Relaxed structures from a DFT study of a free-standing (110) film of 7 cation layers cut from tetragonal (P42/nmc) ZrO2; indexed on a 3.6 × 3.6 × 5.2 Å cell, bare

They can include metastable forms, forms that only their symmetry keeps from distorting, and reference structures, such as a clean host or a free molecule. Many lattices were held, and may come from another functional. Learned potentials proposed many of the starting structures, and made any amorphous part.

A film (28 O and 14 Zr atoms), relaxed in r2SCAN+rVV10:
42
Lattice="5.0837 0 0 0 5.2038 0 0 0 31.7" pbc="T T F"
O 0.975 1.887 7.021
O 3.517 4.489 7.021
Zr 2.201 0.621 7.922
Zr 4.743 3.223 7.921
O 3.618 1.774 8.811
O 1.076 4.376 8.811
O 1.228 1.582 9.698
O 3.77 4.184 9.698
Zr 0.13 0.11 10.636
Zr 2.672 2.712 10.636
O 3.913 1.42 11.598
O 1.371 4.021 11.598
O 1.375 1.396 12.258
O 3.917 3.998 12.258
Zr 2.628 0.082 13.241
Zr 0.086 2.683 13.242
O 3.917 1.368 14.237
O 1.375 3.971 14.237
O 1.376 1.359 14.85
O 3.919 3.96 14.85
Zr 0.112 0.057 15.848
Zr 2.654 2.659 15.848
O 3.905 1.34 16.845
O 1.363 3.943 16.845
O 1.355 1.322 17.462
O 3.896 3.924 17.462
Zr 2.597 0.002 18.456
Zr 0.055 2.604 18.456
O 3.903 1.274 19.438
O 1.361 3.875 19.438
O 1.362 1.238 20.102
O 3.904 3.84 20.102
Zr 2.665 2.543 21.063
Zr 0.123 5.145 21.063
O 3.757 1.069 21.999
O 1.215 3.671 21.999
O 1.06 0.875 22.89
O 3.602 3.477 22.89
Zr 4.727 2.027 23.778
Zr 2.185 4.629 23.778
O 3.5 0.76 24.679
O 0.958 3.362 24.679

A film (28 O and 14 Zr atoms), relaxed in r2SCAN+rVV10 with its symmetry held:
42
Lattice="5.0837 0 0 0 5.2038 0 0 0 31.3" pbc="T T F"
O 1.275 1.316 6.979
O 3.808 3.888 6.979
Zr 2.542 0 7.887
Zr 0 2.602 7.943
O 3.816 1.255 8.86
O 1.267 3.949 8.86
O 1.244 1.355 9.533
O 3.84 3.849 9.533
Zr 2.542 2.602 10.491
Zr 0 0 10.556
O 3.858 1.469 11.594
O 1.225 3.735 11.594
O 1.24 1.103 12.015
O 3.843 4.101 12.015
Zr 2.542 0 13.118
Zr 0 2.602 13.069
O 3.835 1.066 14.297
O 1.249 4.138 14.297
O 1.251 1.603 14.447
O 3.833 3.601 14.447
Zr 0 0 15.602
Zr 2.542 2.602 15.698
O 1.291 0.999 16.853
O 3.792 4.205 16.853
O 3.79 1.536 17.003
O 1.293 3.668 17.003
Zr 2.542 0 18.231
Zr 0 2.602 18.182
O 1.302 1.499 19.285
O 3.782 3.705 19.285
O 3.767 1.133 19.706
O 1.317 4.071 19.706
Zr 2.542 2.602 20.744
Zr 0 0 20.809
O 1.298 1.247 21.767
O 3.786 3.957 21.767
O 3.809 1.347 22.44
O 1.275 3.857 22.44
Zr 2.542 0 23.357
Zr 0 2.602 23.413
O 1.266 1.286 24.321
O 3.817 3.918 24.321

A film (28 O and 14 Zr atoms), relaxed in r2SCAN+rVV10:
42
Lattice="5.0837 0 0 0 5.2038 0 0 0 31.4" pbc="T T F"
O 1.272 1.313 7.024
O 3.805 3.887 7.022
Zr 2.545 5.196 7.933
Zr 0.003 2.595 7.983
O 3.803 1.27 8.9
O 1.253 3.955 8.904
O 1.229 1.365 9.579
O 3.818 3.871 9.58
Zr 2.541 2.598 10.534
Zr 0.002 5.2 10.603
O 3.861 1.47 11.637
O 1.232 3.738 11.64
O 1.246 1.105 12.06
O 3.854 4.1 12.068
Zr 0.003 2.601 13.119
Zr 2.544 0 13.163
O 3.841 1.063 14.342
O 1.253 4.136 14.344
O 1.256 1.6 14.495
O 3.839 3.597 14.501
Zr 2.543 2.602 15.748
Zr 0.003 5.202 15.651
O 1.293 0.999 16.903
O 3.795 4.207 16.905
O 3.793 1.537 17.053
O 1.295 3.668 17.053
Zr 0 2.605 18.233
Zr 2.543 0.003 18.283
O 1.306 1.505 19.335
O 3.78 3.706 19.337
O 3.768 1.136 19.76
O 1.314 4.077 19.76
Zr 2.54 2.604 20.798
Zr 5.081 0.002 20.864
O 1.277 1.267 21.822
O 3.776 3.967 21.821
O 3.791 1.359 22.495
O 1.263 3.873 22.496
Zr 2.533 0.007 23.417
Zr 5.076 2.609 23.464
O 1.255 1.296 24.378
O 3.807 3.927 24.376
